Relaxed structures from a DFT study of octafluorocyclobutane adsorbed on hydroxylated anatase TiO2(001), with 4.7 terminal OH per nm²

They can include metastable forms and reference structures, such as a clean host or a free molecule. Learned potentials proposed many of the starting structures, and made any amorphous part.

A slab (C4F8H12O78Ti36), relaxed in r2SCAN+rVV10 with the first 63 atoms held:
138
Lattice="11.3252 0 0 0 11.3252 0 0 0 33" pbc="T T F"
H 8.209 0.358 5
H 1.219 0.565 5.51
H 5.074 3.08 5.616
O 7.602 0.597 5.709
H 11.316 2.146 5.725
O 0.296 0.587 5.818
O 3.492 0.589 5.821
H 3.692 1.567 5.768
H 7.426 2.144 5.76
O 11.254 3.138 5.788
O 4.137 3.077 5.883
O 7.269 3.125 5.881
O 0.017 5.879 6.621
O 3.733 5.895 6.627
O 7.56 5.909 6.598
O 11.28 9.149 6.622
O 3.805 9.166 6.598
O 7.571 9.197 6.658
Ti 11.31 4.165 7.205
Ti 3.755 10.856 7.22
Ti 7.536 10.867 7.233
Ti 3.772 4.221 7.28
Ti 7.527 4.213 7.252
Ti 11.322 10.812 7.269
Ti -0.001 7.499 7.414
Ti 3.772 7.538 7.405
Ti 7.549 7.511 7.417
O 9.453 11.131 7.65
O 5.666 11.151 7.643
O 1.909 3.917 7.657
O 9.411 4.004 7.693
O 5.644 4.198 7.778
O 5.663 7.532 7.775
O 9.434 7.519 7.785
O 1.884 7.566 7.78
O 1.871 10.9 7.752
O 3.765 3.738 9.233
O 7.541 3.722 9.218
O 11.323 3.737 9.187
O 7.551 11.246 9.197
O 11.315 11.25 9.237
O 3.781 11.277 9.204
O 3.774 7.502 9.328
O 7.546 7.479 9.333
O 11.324 7.494 9.337
Ti 1.874 3.714 9.639
Ti 9.431 3.734 9.633
Ti 5.655 11.305 9.639
Ti 9.438 11.298 9.65
Ti 5.659 3.75 9.663
Ti 1.887 7.501 9.727
Ti 5.658 7.518 9.728
Ti 9.437 7.51 9.728
Ti 1.89 11.271 9.658
O 1.877 1.839 10.058
O 5.665 1.846 10.059
O 9.434 1.844 10.06
O 1.883 5.615 10.093
O 5.657 5.631 10.125
O 9.435 5.617 10.103
O 1.894 9.389 10.119
O 5.66 9.404 10.093
O 9.427 9.398 10.096
O 5.646 11.288 11.608
O 9.438 11.294 11.636
O 1.871 3.721 11.672
O 5.662 3.722 11.693
O 9.439 3.723 11.678
O 1.889 7.512 11.67
O 5.658 7.516 11.699
O 9.429 7.507 11.688
O 1.885 11.293 11.656
Ti 1.885 9.413 12.04
Ti 5.654 9.409 12.031
Ti 9.43 9.413 12.029
Ti 5.649 1.831 12.082
Ti 1.886 1.861 12.105
Ti 9.434 1.864 12.094
Ti 1.883 5.613 12.096
Ti 5.668 5.588 12.126
Ti 9.435 5.599 12.126
O 3.769 9.41 12.438
O 7.543 9.405 12.422
O 11.321 9.38 12.427
O 3.76 1.838 12.536
O 7.553 1.817 12.501
O 11.318 1.802 12.547
O 0.001 5.599 12.54
O 3.777 5.614 12.53
O 7.543 5.61 12.572
O 5.668 1.461 13.981
O 1.896 6.044 13.99
O 1.878 9.426 13.996
O 9.432 9.433 13.971
O 5.66 9.476 13.981
O 1.879 1.722 14.099
O 9.418 1.711 14.088
O 5.633 5.785 14.113
O 9.456 5.856 14.068
Ti 7.542 9.401 14.342
Ti 11.315 9.402 14.342
Ti 3.771 9.434 14.359
Ti 0.006 1.436 14.517
Ti 3.788 1.424 14.524
Ti 7.546 1.402 14.465
Ti 0.012 6.09 14.51
Ti 3.772 6.102 14.483
Ti 7.559 6.047 14.555
O 3.812 7.782 15.121
O 7.534 7.766 15.104
O 11.298 7.793 15.146
O 7.589 11.068 15.117
O 11.3 11.095 15.098
O 3.737 11.065 15.164
O 4.065 2.49 15.915
O 7.218 2.513 15.898
O 0.255 5.019 15.898
O 3.418 4.973 15.898
O 11.269 2.481 16.046
H 3.858 3.468 15.98
H 0.101 4.039 16.018
O 7.616 5.058 16.004
H 7.55 4.067 16.055
H 6.289 2.491 16.193
H 2.482 4.974 16.166
H 10.706 2.197 16.775
F 9.213 9.615 17.064
F 6.539 9.584 17.26
F 9.165 0.46 17.409
C 8.716 10.597 17.828
F 6.534 0.337 17.966
C 7.157 10.483 18.032
C 8.928 10.331 19.362
C 7.399 10.003 19.511
F 7.17 8.696 19.667
F 9.761 9.336 19.658
F 9.28 0.117 20.021
F 6.756 10.701 20.446

A slab (C4F8H12O78Ti36), relaxed in r2SCAN+rVV10 with the first 63 atoms held:
138
Lattice="11.3252 0 0 0 11.3252 0 0 0 33" pbc="T T F"
H 8.209 0.358 5
H 1.219 0.565 5.51
H 5.074 3.08 5.616
O 7.602 0.597 5.709
H 11.316 2.146 5.725
O 0.296 0.587 5.818
O 3.492 0.589 5.821
H 3.692 1.567 5.768
H 7.426 2.144 5.76
O 11.254 3.138 5.788
O 4.137 3.077 5.883
O 7.269 3.125 5.881
O 0.017 5.879 6.621
O 3.733 5.895 6.627
O 7.56 5.909 6.598
O 11.28 9.149 6.622
O 3.805 9.166 6.598
O 7.571 9.197 6.658
Ti 11.31 4.165 7.205
Ti 3.755 10.856 7.22
Ti 7.536 10.867 7.233
Ti 3.772 4.221 7.28
Ti 7.527 4.213 7.252
Ti 11.322 10.812 7.269
Ti -0.001 7.499 7.414
Ti 3.772 7.538 7.405
Ti 7.549 7.511 7.417
O 9.453 11.131 7.65
O 5.666 11.151 7.643
O 1.909 3.917 7.657
O 9.411 4.004 7.693
O 5.644 4.198 7.778
O 5.663 7.532 7.775
O 9.434 7.519 7.785
O 1.884 7.566 7.78
O 1.871 10.9 7.752
O 3.765 3.738 9.233
O 7.541 3.722 9.218
O 11.323 3.737 9.187
O 7.551 11.246 9.197
O 11.315 11.25 9.237
O 3.781 11.277 9.204
O 3.774 7.502 9.328
O 7.546 7.479 9.333
O 11.324 7.494 9.337
Ti 1.874 3.714 9.639
Ti 9.431 3.734 9.633
Ti 5.655 11.305 9.639
Ti 9.438 11.298 9.65
Ti 5.659 3.75 9.663
Ti 1.887 7.501 9.727
Ti 5.658 7.518 9.728
Ti 9.437 7.51 9.728
Ti 1.89 11.271 9.658
O 1.877 1.839 10.058
O 5.665 1.846 10.059
O 9.434 1.844 10.06
O 1.883 5.615 10.093
O 5.657 5.631 10.125
O 9.435 5.617 10.103
O 1.894 9.389 10.119
O 5.66 9.404 10.093
O 9.427 9.398 10.096
O 5.646 11.287 11.607
O 9.441 11.295 11.637
O 1.877 3.721 11.671
O 5.667 3.722 11.694
O 9.424 3.723 11.678
O 1.887 7.512 11.672
O 5.657 7.518 11.698
O 9.43 7.508 11.688
O 1.882 11.294 11.656
Ti 1.885 9.413 12.04
Ti 5.655 9.409 12.032
Ti 9.428 9.413 12.029
Ti 5.654 1.829 12.083
Ti 1.889 1.86 12.105
Ti 9.428 1.864 12.095
Ti 1.882 5.61 12.095
Ti 5.667 5.589 12.125
Ti 9.431 5.599 12.126
O 3.768 9.412 12.439
O 7.543 9.408 12.423
O 11.321 9.381 12.429
O 3.765 1.839 12.534
O 7.551 1.807 12.508
O 11.315 1.817 12.545
O 3.778 5.615 12.53
O 11.322 5.59 12.536
O 7.54 5.621 12.575
O 5.669 1.446 13.983
O 1.895 6.025 13.99
O 1.877 9.432 13.995
O 9.433 9.433 13.972
O 5.659 9.471 13.983
O 1.883 1.714 14.088
O 9.411 1.709 14.09
O 5.631 5.794 14.115
O 9.451 5.854 14.068
Ti 7.545 9.402 14.347
Ti 11.318 9.402 14.34
Ti 3.771 9.434 14.359
Ti 0.002 1.449 14.508
Ti 3.788 1.421 14.52
Ti 7.543 1.384 14.481
Ti 0.009 6.078 14.504
Ti 3.77 6.101 14.483
Ti 7.557 6.054 14.559
O 3.799 7.781 15.12
O 7.536 7.774 15.128
O 11.299 7.781 15.118
O 7.59 11.051 15.144
O 11.293 11.11 15.085
O 3.731 11.063 15.167
O 4.063 2.493 15.907
O 7.209 2.498 15.909
O 0.245 5.031 15.912
O 3.422 4.976 15.905
O 11.294 2.495 16.032
H 3.854 3.47 15.975
H 0.1 4.05 16.032
H 7.549 4.058 16.05
O 7.61 5.049 15.995
H 6.274 2.492 16.186
H 2.486 4.981 16.174
H 10.873 2.144 16.825
F 9.777 9.52 17.053
F 1.139 9.602 17.152
F 9.756 0.337 17.537
C 10.264 10.467 17.863
F 1.061 0.305 17.987
C 0.506 10.414 18.003
C 10.124 10.098 19.385
F 0.639 8.53 19.515
C 0.346 9.833 19.456
F 9.349 9.05 19.648
F 9.754 11.15 20.125
F 0.996 10.499 20.408

A slab (C4F8H12O78Ti36), relaxed in r2SCAN+rVV10 with the first 63 atoms held:
138
Lattice="11.3252 0 0 0 11.3252 0 0 0 33" pbc="T T F"
H 8.209 0.358 5
H 1.219 0.565 5.51
H 5.074 3.08 5.616
O 7.602 0.597 5.709
H 11.316 2.146 5.725
O 0.296 0.587 5.818
O 3.492 0.589 5.821
H 3.692 1.567 5.768
H 7.426 2.144 5.76
O 11.254 3.138 5.788
O 4.137 3.077 5.883
O 7.269 3.125 5.881
O 0.017 5.879 6.621
O 3.733 5.895 6.627
O 7.56 5.909 6.598
O 11.28 9.149 6.622
O 3.805 9.166 6.598
O 7.571 9.197 6.658
Ti 11.31 4.165 7.205
Ti 3.755 10.856 7.22
Ti 7.536 10.867 7.233
Ti 3.772 4.221 7.28
Ti 7.527 4.213 7.252
Ti 11.322 10.812 7.269
Ti -0.001 7.499 7.414
Ti 3.772 7.538 7.405
Ti 7.549 7.511 7.417
O 9.453 11.131 7.65
O 5.666 11.151 7.643
O 1.909 3.917 7.657
O 9.411 4.004 7.693
O 5.644 4.198 7.778
O 5.663 7.532 7.775
O 9.434 7.519 7.785
O 1.884 7.566 7.78
O 1.871 10.9 7.752
O 3.765 3.738 9.233
O 7.541 3.722 9.218
O 11.323 3.737 9.187
O 7.551 11.246 9.197
O 11.315 11.25 9.237
O 3.781 11.277 9.204
O 3.774 7.502 9.328
O 7.546 7.479 9.333
O 11.324 7.494 9.337
Ti 1.874 3.714 9.639
Ti 9.431 3.734 9.633
Ti 5.655 11.305 9.639
Ti 9.438 11.298 9.65
Ti 5.659 3.75 9.663
Ti 1.887 7.501 9.727
Ti 5.658 7.518 9.728
Ti 9.437 7.51 9.728
Ti 1.89 11.271 9.658
O 1.877 1.839 10.058
O 5.665 1.846 10.059
O 9.434 1.844 10.06
O 1.883 5.615 10.093
O 5.657 5.631 10.125
O 9.435 5.617 10.103
O 1.894 9.389 10.119
O 5.66 9.404 10.093
O 9.427 9.398 10.096
O 5.646 11.287 11.607
O 9.441 11.295 11.637
O 1.877 3.721 11.671
O 5.668 3.722 11.694
O 9.424 3.723 11.678
O 1.887 7.512 11.672
O 5.657 7.518 11.698
O 9.43 7.508 11.688
O 1.882 11.294 11.656
Ti 1.885 9.413 12.04
Ti 5.655 9.409 12.032
Ti 9.428 9.414 12.029
Ti 5.654 1.829 12.083
Ti 1.889 1.86 12.105
Ti 9.428 1.864 12.095
Ti 1.882 5.61 12.095
Ti 5.667 5.589 12.125
Ti 9.431 5.599 12.126
O 3.768 9.412 12.439
O 7.543 9.408 12.423
O 11.321 9.38 12.429
O 3.765 1.839 12.534
O 7.551 1.807 12.508
O 11.315 1.817 12.545
O 3.778 5.615 12.53
O 11.322 5.59 12.536
O 7.54 5.621 12.575
O 5.669 1.444 13.983
O 1.895 6.025 13.99
O 1.877 9.432 13.995
O 9.433 9.433 13.972
O 5.659 9.472 13.983
O 1.883 1.714 14.088
O 9.411 1.709 14.09
O 5.631 5.794 14.115
O 9.451 5.853 14.068
Ti 7.545 9.402 14.347
Ti 11.318 9.401 14.34
Ti 3.771 9.434 14.359
Ti 0.002 1.449 14.508
Ti 3.788 1.42 14.52
Ti 7.543 1.384 14.481
Ti 0.009 6.078 14.504
Ti 3.77 6.101 14.483
Ti 7.557 6.054 14.56
O 3.799 7.781 15.12
O 7.536 7.774 15.128
O 11.299 7.781 15.118
O 7.591 11.051 15.144
O 11.293 11.11 15.085
O 3.731 11.063 15.167
O 4.064 2.493 15.907
O 7.207 2.498 15.908
O 0.245 5.031 15.912
O 3.422 4.976 15.904
O 11.294 2.494 16.033
H 3.855 3.47 15.974
H 0.1 4.049 16.032
H 7.548 4.058 16.05
O 7.61 5.049 15.995
H 6.272 2.493 16.184
H 2.487 4.98 16.174
H 10.874 2.142 16.826
F 9.784 9.519 17.061
F 1.147 9.599 17.146
F 9.766 0.336 17.545
C 10.275 10.465 17.868
F 1.074 0.304 17.978
C 0.519 10.413 17.999
C 10.144 10.096 19.391
F 0.664 8.533 19.515
C 0.368 9.834 19.454
F 9.373 9.046 19.657
F 9.775 11.147 20.133
F 1.021 10.504 20.402

A slab (C4F8H12O78Ti36), relaxed in r2SCAN+rVV10 with the first 63 atoms held:
138
Lattice="11.3252 0 0 0 11.3252 0 0 0 33" pbc="T T F"
H 8.209 0.358 5
H 1.219 0.565 5.51
H 5.074 3.08 5.616
O 7.602 0.597 5.709
H 11.316 2.146 5.725
O 0.296 0.587 5.818
O 3.492 0.589 5.821
H 3.692 1.567 5.768
H 7.426 2.144 5.76
O 11.254 3.138 5.788
O 4.137 3.077 5.883
O 7.269 3.125 5.881
O 0.017 5.879 6.621
O 3.733 5.895 6.627
O 7.56 5.909 6.598
O 11.28 9.149 6.622
O 3.805 9.166 6.598
O 7.571 9.197 6.658
Ti 11.31 4.165 7.205
Ti 3.755 10.856 7.22
Ti 7.536 10.867 7.233
Ti 3.772 4.221 7.28
Ti 7.527 4.213 7.252
Ti 11.322 10.812 7.269
Ti -0.001 7.499 7.414
Ti 3.772 7.538 7.405
Ti 7.549 7.511 7.417
O 9.453 11.131 7.65
O 5.666 11.151 7.643
O 1.909 3.917 7.657
O 9.411 4.004 7.693
O 5.644 4.198 7.778
O 5.663 7.532 7.775
O 9.434 7.519 7.785
O 1.884 7.566 7.78
O 1.871 10.9 7.752
O 3.765 3.738 9.233
O 7.541 3.722 9.218
O 11.323 3.737 9.187
O 7.551 11.246 9.197
O 11.315 11.25 9.237
O 3.781 11.277 9.204
O 3.774 7.502 9.328
O 7.546 7.479 9.333
O 11.324 7.494 9.337
Ti 1.874 3.714 9.639
Ti 9.431 3.734 9.633
Ti 5.655 11.305 9.639
Ti 9.438 11.298 9.65
Ti 5.659 3.75 9.663
Ti 1.887 7.501 9.727
Ti 5.658 7.518 9.728
Ti 9.437 7.51 9.728
Ti 1.89 11.271 9.658
O 1.877 1.839 10.058
O 5.665 1.846 10.059
O 9.434 1.844 10.06
O 1.883 5.615 10.093
O 5.657 5.631 10.125
O 9.435 5.617 10.103
O 1.894 9.389 10.119
O 5.66 9.404 10.093
O 9.427 9.398 10.096
O 5.647 11.286 11.607
O 9.443 11.295 11.636
O 1.878 3.721 11.671
O 5.668 3.722 11.694
O 9.425 3.724 11.678
O 1.887 7.511 11.672
O 5.659 7.518 11.698
O 9.43 7.508 11.688
O 1.882 11.294 11.656
Ti 1.887 9.412 12.039
Ti 5.657 9.409 12.032
Ti 9.429 9.414 12.029
Ti 5.654 1.829 12.083
Ti 1.89 1.86 12.106
Ti 9.428 1.864 12.095
Ti 1.882 5.61 12.096
Ti 5.668 5.589 12.125
Ti 9.432 5.599 12.126
O 3.77 9.411 12.437
O 7.545 9.409 12.425
O 11.321 9.381 12.43
O 3.766 1.839 12.534
O 7.551 1.808 12.508
O 11.316 1.82 12.546
O 3.779 5.617 12.53
O 11.323 5.59 12.536
O 7.54 5.62 12.576
O 5.67 1.445 13.983
O 1.895 6.022 13.991
O 1.878 9.432 13.992
O 9.435 9.439 13.976
O 5.66 9.471 13.983
O 1.885 1.711 14.086
O 9.411 1.706 14.087
O 5.632 5.795 14.116
O 9.452 5.856 14.067
Ti 7.545 9.405 14.348
Ti 11.319 9.404 14.34
Ti 3.771 9.433 14.358
Ti 3.788 1.419 14.519
Ti 7.544 1.385 14.481
Ti 0.002 1.45 14.509
Ti 0.009 6.08 14.505
Ti 3.771 6.101 14.483
Ti 7.558 6.056 14.56
O 3.799 7.78 15.12
O 7.538 7.776 15.128
O 11.301 7.784 15.118
O 7.592 11.052 15.147
O 11.306 11.113 15.089
O 3.734 11.061 15.167
O 4.059 2.49 15.909
O 7.207 2.502 15.906
O 0.24 5.036 15.916
O 3.424 4.975 15.905
O 11.29 2.499 16.03
H 3.852 3.467 15.976
H 0.089 4.056 16.038
O 7.611 5.052 15.996
H 7.551 4.06 16.051
H 6.272 2.496 16.182
H 2.489 4.981 16.175
H 10.98 2.113 16.857
F 1.483 9.54 17.029
F 10.136 9.608 17.195
F 1.534 0.345 17.563
F 10.217 0.356 17.912
C 1.016 10.48 17.861
C 10.772 10.459 18.001
C 1.152 10.077 19.377
C 10.912 9.958 19.486
F 1.812 8.94 19.591
F 10.488 8.705 19.655
F 1.656 11.057 20.132
F 10.357 10.763 20.393
